Relaxed structures: P42/mnm V8N(100) on P213 CoSi(100)

3 cells of V8N(100) on 4 of CoSi(100), with [010] along [010]; the film is strained by +0.9% and −1.2% in the plane and +0.2% along its normal. The learned potential PET-MAD placed the film on the substrate, for up to three pairs of terminations. DFT then relaxed up to 6 Å on each side of the interface, with the rest of the substrate held and the rest of the film rigid, and the same atoms of each slab alone.

The strained slab of P42/mnm V8N(100) alone (9 N and 72 V atoms), relaxed in r2SCAN+rVV10:
81
Lattice="8.7518 0 0 0 8.7518 0 0 0 25.6" pbc="T T F"
V 0.411 0.298 7.054
V 0.411 3.216 7.054
V 0.411 6.133 7.054
V 5.183 0.298 7.509
V 7.26 1.757 7.504
V 5.183 3.215 7.509
V 7.26 4.674 7.504
V 5.183 6.132 7.509
V 7.26 7.591 7.504
V 3.01 1.757 7.677
V 3.01 4.674 7.677
V 3.01 7.591 7.677
N 1.799 0.298 8.336
N 1.799 3.215 8.336
N 1.799 6.133 8.336
V 0.825 1.757 9.406
V 0.825 4.674 9.406
V 0.825 7.591 9.406
V 7.354 0.298 9.505
V 7.354 3.215 9.505
V 7.354 6.133 9.505
V 5.23 1.757 9.589
V 5.23 4.674 9.589
V 5.23 7.591 9.589
V 3.15 0.298 9.795
V 3.15 3.215 9.795
V 3.15 6.133 9.795
V 7.571 1.757 11.45
V 7.571 4.674 11.45
V 7.571 7.591 11.45
V 0.837 0.298 11.669
V 0.837 3.215 11.669
V 0.837 6.133 11.669
V 5.218 0.298 11.815
V 2.938 1.757 11.783
V 5.218 3.215 11.815
V 2.938 4.674 11.783
V 5.218 6.133 11.815
V 2.938 7.592 11.783
N 6.206 1.757 12.804
N 6.206 4.674 12.804
N 6.206 7.591 12.804
V 7.194 0.298 13.789
V 0.704 1.756 13.794
V 7.194 3.215 13.789
V 0.704 4.673 13.794
V 7.194 6.132 13.789
V 0.704 7.59 13.794
V 2.826 0.299 13.917
V 2.826 3.216 13.917
V 2.826 6.134 13.917
V 4.829 1.757 14.137
V 4.829 4.674 14.137
V 4.829 7.591 14.137
V 0.516 0.296 15.799
V 0.516 3.213 15.799
V 0.516 6.131 15.799
V 7.194 1.757 15.998
V 7.194 4.674 15.998
V 7.194 7.591 15.998
V 5.049 0.297 16.091
V 5.049 3.215 16.091
V 5.049 6.132 16.091
V 2.828 1.751 16.182
V 2.828 4.668 16.182
V 2.828 7.586 16.182
N 1.885 0.291 17.272
N 1.885 3.208 17.272
N 1.885 6.126 17.272
V 0.66 1.751 17.864
V 0.66 4.668 17.864
V 0.66 7.586 17.864
V 7.248 0.298 18.017
V 7.248 3.215 18.017
V 7.248 6.132 18.017
V 5.151 1.757 18.109
V 5.151 4.674 18.109
V 5.151 7.591 18.109
V 3.329 0.293 18.513
V 3.329 3.21 18.513
V 3.329 6.128 18.513

The interface (48 Co, 9 N, 48 Si and 72 V atoms), relaxed in r2SCAN+rVV10:
177
Lattice="8.7518 0 0 0 8.7518 0 0 0 38.4" pbc="T T F"
Co 0.473 1.757 6.621
Co 4.849 1.757 6.621
Si 2.671 2.561 6.555
Si 7.047 2.561 6.555
Co 0.473 6.132 6.621
Co 4.849 6.132 6.621
Si 2.671 6.937 6.555
Si 7.047 6.937 6.555
Si 0.418 3.941 7.197
Si 4.794 3.941 7.197
Si 0.418 8.317 7.197
Si 4.794 8.317 7.197
Co 2.644 0.418 7.43
Co 7.02 0.418 7.43
Co 2.644 4.793 7.43
Co 7.02 4.793 7.43
Si 3.968 1.772 8.697
Si 8.344 1.772 8.697
Co 1.739 2.651 8.71
Co 6.115 2.651 8.71
Si 3.968 6.148 8.697
Si 8.344 6.148 8.697
Co 1.739 7.027 8.71
Co 6.115 7.027 8.71
Si 1.769 0.405 9.511
Si 6.145 0.405 9.511
Si 1.769 4.781 9.511
Si 6.145 4.781 9.511
Co 3.916 3.902 9.591
Co 8.292 3.902 9.591
Co 3.916 8.278 9.591
Co 8.292 8.278 9.591
Co 0.455 1.722 10.843
Co 4.831 1.722 10.843
Co 0.455 6.098 10.843
Co 4.831 6.098 10.843
Si 2.596 2.591 10.884
Si 6.972 2.591 10.884
Si 2.596 6.967 10.884
Si 6.972 6.967 10.884
Co 2.644 0.456 11.744
Co 7.019 0.456 11.744
Si 0.41 3.966 11.698
Si 4.786 3.966 11.698
Co 2.644 4.832 11.744
Co 7.019 4.832 11.744
Si 0.41 8.342 11.698
Si 4.786 8.342 11.698
Co 1.732 2.644 13.02
Co 6.108 2.644 13.02
Co 1.732 7.019 13.02
Co 6.108 7.019 13.02
Si 3.966 1.778 13.066
Si 8.342 1.778 13.066
Si 3.966 6.154 13.066
Si 8.342 6.154 13.066
Si 1.761 4.792 13.834
Si 1.795 0.399 13.903
Si 6.173 0.41 13.906
Co 3.914 3.897 13.903
Co 8.274 3.896 13.883
Si 6.137 4.775 13.853
Co 3.923 8.301 13.976
Co 8.295 8.305 13.977
Co 0.482 1.675 15.183
Co 4.87 1.688 15.209
Co 0.464 6.14 15.197
Co 4.846 6.102 15.196
Si 2.639 2.537 15.33
Si 2.585 7.028 15.301
Si 6.973 7.012 15.263
Si 7.015 2.539 15.375
Si 0.492 3.875 15.884
Co 2.632 4.85 15.938
Si 4.802 3.906 15.997
Co 7.011 4.803 15.989
Co 2.686 0.439 16.233
Si 4.786 8.408 16.198
Co 7.041 0.461 16.313
Si 0.41 8.454 16.274
Si 3.92 6.146 17.441
Si 8.252 6.196 17.361
Co 6.049 7.005 17.37
Co 1.586 2.34 17.474
Co 5.965 2.498 17.52
Co 1.682 7.048 17.488
Co 8.295 3.839 17.907
Si 1.6 4.73 17.886
Co 3.709 3.889 17.991
Si 6.14 4.689 18.027
Si 3.792 1.64 18.085
Si 8.238 1.609 18.285
Si 6.034 0.345 18.639
Co 3.904 8.164 18.585
Co 8.122 8.108 18.671
Si 1.699 0.222 18.948
V 5.441 6.281 19.639
V 0.143 5.691 19.663
V 2.793 5.856 19.674
V 1.505 3.169 19.76
V 7.332 3.554 19.927
V 4.711 3.744 19.892
V 7.545 1.252 21.037
V 0.321 7.939 20.968
V 3.158 7.959 21.042
V 6.1 8 21.046
V 4.57 1.33 21.053
V 1.675 1.227 21.532
V 0.176 3.407 21.744
V 3.097 3.418 21.699
V 7.492 5.659 21.73
V 6.008 3.358 21.819
V 1.662 5.615 21.778
V 4.564 5.69 21.796
N 0.212 6.769 22.536
N 3.121 6.786 22.588
N 6.051 6.785 22.57
V 6.062 1.172 23.443
V 0.199 1.181 23.529
V 3.172 1.183 23.505
V 7.541 7.747 23.51
V 1.673 7.77 23.512
V 4.611 7.755 23.543
V 1.691 3.3 23.697
V 4.591 3.319 23.712
V 7.532 3.317 23.721
V 0.221 5.398 23.951
V 3.145 5.397 23.966
V 6.075 5.399 23.952
V 1.696 0.999 25.537
V 4.613 0.999 25.537
V 7.53 0.999 25.537
V 0.237 7.752 25.8
V 3.154 7.752 25.8
V 6.072 7.752 25.8
V 0.237 3.349 25.916
V 3.154 3.349 25.916
V 6.071 3.349 25.916
V 1.695 5.612 25.911
V 4.612 5.612 25.911
V 7.529 5.612 25.911
N 1.695 2.36 26.899
N 4.612 2.36 26.899
N 7.529 2.36 26.899
V 0.236 1.355 27.856
V 3.153 1.355 27.856
V 6.07 1.355 27.856
V 1.694 7.824 27.874
V 4.612 7.824 27.874
V 7.529 7.824 27.874
V 0.237 5.698 28.019
V 3.155 5.698 28.019
V 6.072 5.698 28.019
V 1.695 3.7 28.282
V 4.612 3.7 28.282
V 7.529 3.7 28.282
V 0.236 8.018 29.849
V 3.153 8.018 29.849
V 6.071 8.018 29.849
V 1.694 1.318 30.027
V 4.612 1.318 30.027
V 7.529 1.318 30.027
V 1.694 5.801 30.245
V 4.611 5.801 30.245
V 7.529 5.801 30.245
V 0.235 3.453 30.25
V 3.152 3.453 30.25
V 6.069 3.453 30.25
N 0.235 6.623 31.347
N 3.152 6.623 31.347
N 6.069 6.623 31.347
V 0.237 1.277 31.918
V 3.155 1.277 31.918
V 6.072 1.277 31.918
V 1.696 7.875 31.874
V 4.613 7.875 31.874
V 7.531 7.875 31.874

The strained slab of P42/mnm V8N(100) alone (9 N and 72 V atoms), relaxed in r2SCAN+rVV10:
81
Lattice="8.7518 0 0 0 8.7518 0 0 0 25.6" pbc="T T F"
V 2.873 5.449 6.609
V 8.708 5.449 6.609
V 5.79 5.45 6.609
V 1.836 3.613 6.711
V 4.753 3.613 6.711
V 7.67 3.615 6.71
V 0.317 7.918 8.133
V 3.234 7.918 8.133
V 6.152 7.919 8.133
V 1.75 1.203 8.453
V 4.668 1.203 8.453
V 7.585 1.203 8.453
V 0.306 3.361 8.648
V 3.223 3.361 8.648
V 6.14 3.361 8.648
V 1.717 5.536 8.72
V 4.634 5.536 8.72
V 7.552 5.536 8.72
N 0.258 6.682 9.564
N 3.175 6.682 9.564
N 6.092 6.682 9.564
V 0.265 1.122 10.549
V 3.182 1.122 10.549
V 6.1 1.122 10.549
V 1.733 7.693 10.52
V 4.65 7.693 10.521
V 7.568 7.693 10.521
V 1.723 3.245 10.71
V 4.64 3.245 10.709
V 7.557 3.245 10.709
V 0.274 5.319 10.943
V 3.192 5.319 10.943
V 6.109 5.319 10.943
V 1.722 0.908 12.549
V 4.639 0.908 12.549
V 7.556 0.908 12.549
V 0.263 7.661 12.811
V 3.181 7.661 12.811
V 6.098 7.661 12.811
V 0.263 3.258 12.927
V 3.18 3.258 12.927
V 6.098 3.258 12.927
V 1.721 5.521 12.922
V 4.638 5.521 12.922
V 7.555 5.521 12.922
N 1.721 2.268 13.911
N 4.638 2.268 13.911
N 7.555 2.268 13.911
V 0.262 1.264 14.868
V 3.179 1.264 14.868
V 6.097 1.264 14.868
V 1.721 7.733 14.885
V 4.638 7.733 14.885
V 7.555 7.733 14.885
V 0.264 5.607 15.031
V 3.181 5.607 15.031
V 6.098 5.607 15.031
V 1.721 3.609 15.294
V 4.638 3.609 15.294
V 7.556 3.609 15.294
V 0.262 7.926 16.861
V 3.179 7.926 16.861
V 6.097 7.926 16.861
V 1.721 1.227 17.039
V 4.638 1.227 17.039
V 7.555 1.227 17.039
V 0.261 3.362 17.262
V 3.178 3.362 17.262
V 6.096 3.362 17.262
V 1.72 5.71 17.256
V 4.638 5.71 17.256
V 7.555 5.71 17.256
N 0.261 6.532 18.358
N 3.178 6.532 18.358
N 6.096 6.532 18.358
V 0.264 1.185 18.93
V 3.181 1.185 18.93
V 6.098 1.185 18.93
V 1.722 7.784 18.886
V 4.639 7.784 18.886
V 7.557 7.784 18.886
